Relaxed point defects in Sr53Sn27 (F-43m)

Each is one defect in a periodic cell, named by the atoms that it adds and removes. Nearby atoms may have rearranged, and its site needn't be the most stable one. Unless it was free, the lattice is the bulk crystal's, which may come from another functional.

One Sr vacancy (Sn27Sr52, net moment 3.2 μB), relaxed in r2SCAN:
79
Lattice="-12.0073 12.0073 0 12.0073 0 12.0073 0 12.0073 -12.0073" pbc="T T T"
Sr -0.027 11.98 -8.198
Sr -3.949 16.001 -8.014
Sr -4.013 20.001 -8.009
Sr -8.014 20.066 -8.014
Sn 1.999 10.031 -6.032
Sn -1.977 14.006 -6.032
Sn -6.012 18.002 -6.012
Sr 0.007 12.015 -4.059
Sr -3.997 8.01 -3.997
Sr -0.003 8.013 -3.994
Sr -3.994 12.004 -3.994
Sr 4.014 11.979 -3.976
Sr -4.013 16.006 -4.013
Sr -0.029 16.021 -3.976
Sr -8.009 20.001 -4.013
Sr -4.015 19.999 -4.015
Sr -0.026 20.034 -3.98
Sr -3.98 23.989 -3.98
Sr -8.014 16.001 -3.949
Sn 1.999 5.976 -1.977
Sn -1.997 10.01 -1.997
Sn 6.04 10.012 -1.995
Sn -6.032 14.006 -1.977
Sn 2.004 14.012 -2.029
Sn -1.995 18.047 -1.995
Sr 3.994 16.001 -0.079
Sr -0.027 3.809 -0.027
Sr 0.007 7.949 0.007
Sr -3.994 8.013 -0.003
Sr 4.014 8.032 -0.029
Sr -8.198 11.98 -0.027
Sr -4.059 12.015 0.007
Sr 0.005 12.013 0.005
Sr 4.073 12.011 0.004
Sr 8.261 12.03 0.022
Sr -3.976 16.021 -0.029
Sr 0.004 16.08 0.004
Sr -3.98 20.034 -0.026
Sr 0.022 20.269 0.022
Sr 4.026 4.026 0.191
Sn 6.084 6.084 1.9
Sn 2 2 2
Sn -1.977 5.976 1.999
Sn -6.032 10.031 1.999
Sn 2.004 9.979 2.004
Sn -2.029 14.012 2.004
Sn 6.027 14.001 1.994
Sn 1.994 18.035 1.994
Sn 9.924 9.924 2.1
Sr 4.026 0.191 4.026
Sr 0.191 4.026 4.026
Sr 7.75 3.979 3.979
Sr 3.979 7.75 3.979
Sr -0.029 8.032 4.014
Sr 7.98 7.98 4.02
Sr 11.996 7.972 4.032
Sr 3.994 11.928 3.994
Sr -3.976 11.979 4.014
Sr 7.972 11.996 4.032
Sr -0.079 16.001 3.994
Sr 3.992 15.999 3.992
Sr 0.004 12.011 4.073
Sn 9.966 5.995 5.995
Sn -1.995 10.012 6.04
Sn 5.995 9.966 5.995
Sn 1.994 14.001 6.027
Sn 6.084 1.9 6.084
Sn 1.9 6.084 6.084
Sr 3.979 3.979 7.75
Sr 7.98 4.02 7.98
Sr 11.996 4.032 7.972
Sr 4.02 7.98 7.98
Sr 4.032 11.996 7.972
Sr 0.022 12.03 8.261
Sn 9.924 2.1 9.924
Sn 2.1 9.924 9.924
Sn 5.995 5.995 9.966
Sr 7.972 4.032 11.996
Sr 4.032 7.972 11.996

One Sn vacancy (Sn26Sr53), relaxed in r2SCAN:
79
Lattice="-12.0073 12.0073 0 12.0073 0 12.0073 0 12.0073 -12.0073" pbc="T T T"
Sr -0.057 11.95 -8.201
Sr -4.03 15.985 -8.029
Sr -8.029 19.984 -8.029
Sr -4.007 20.007 -7.986
Sr -0.072 16.103 -7.911
Sr -7.911 23.943 -7.911
Sn 1.991 10.027 -6.048
Sn -1.98 13.998 -6.048
Sn -6.007 18.007 -6.007
Sr -3.993 8.015 -3.993
Sr -0.009 7.996 -4.012
Sr -4.012 11.999 -4.012
Sr 0.003 12.01 -4.048
Sr 3.996 12.002 -3.967
Sr -8.029 15.985 -4.03
Sr -4.007 16.029 -4.007
Sr -0.006 16.003 -3.967
Sr 3.985 15.992 -3.981
Sr -7.986 20.007 -4.007
Sr -3.985 20.03 -3.985
Sn 1.991 5.96 -1.98
Sn -1.998 10.009 -1.998
Sn 6.037 10.012 -1.996
Sn -6.048 13.998 -1.98
Sn 2.001 14.009 -1.991
Sn -1.996 18.044 -1.996
Sr -0.057 3.806 -0.057
Sr -8.201 11.95 -0.057
Sr -7.911 16.103 -0.072
Sr -4.012 7.996 -0.009
Sr 0.003 7.959 0.003
Sr 3.996 8.041 -0.006
Sr 8 8 0.042
Sr -4.048 12.01 0.003
Sr 0.017 12.024 0.017
Sr 4.102 12.017 0.009
Sr 8.335 12.011 0.003
Sr -3.967 16.003 -0.006
Sr 3.998 16.005 0.013
Sr 0.009 16.109 0.009
Sr 0.003 20.342 0.003
Sn -1.98 5.96 1.991
Sn 5.971 5.971 2.003
Sn -6.048 10.027 1.991
Sn 2.001 10.016 2.001
Sn -1.991 14.009 2.001
Sn 6.028 14.002 1.995
Sn 1.995 18.035 1.995
Sn 9.913 9.913 2.123
Sr 4.04 4.04 4.04
Sr -0.006 8.041 3.996
Sr 3.985 8.027 3.985
Sr 11.962 7.968 3.993
Sr -3.967 12.002 3.996
Sr 3.998 12.021 3.998
Sr 7.968 11.962 3.993
Sr -3.981 15.992 3.985
Sr 0.013 16.005 3.998
Sr 3.992 16 3.992
Sr 7.966 7.966 4.052
Sr 0.009 12.017 4.102
Sn 5.971 2.003 5.971
Sn 2.003 5.971 5.971
Sn 9.996 5.999 5.999
Sn -1.996 10.012 6.037
Sn 5.999 9.996 5.999
Sn 1.995 14.002 6.028
Sr 8 0.042 8
Sr 11.962 3.993 7.968
Sr 7.966 4.052 7.966
Sr 0.042 8 8
Sr 4.052 7.966 7.966
Sr 3.993 11.962 7.968
Sr 0.003 12.011 8.335
Sn 9.913 2.123 9.913
Sn 2.123 9.913 9.913
Sn 5.999 5.999 9.996
Sr 7.968 3.993 11.962
Sr 3.993 7.968 11.962
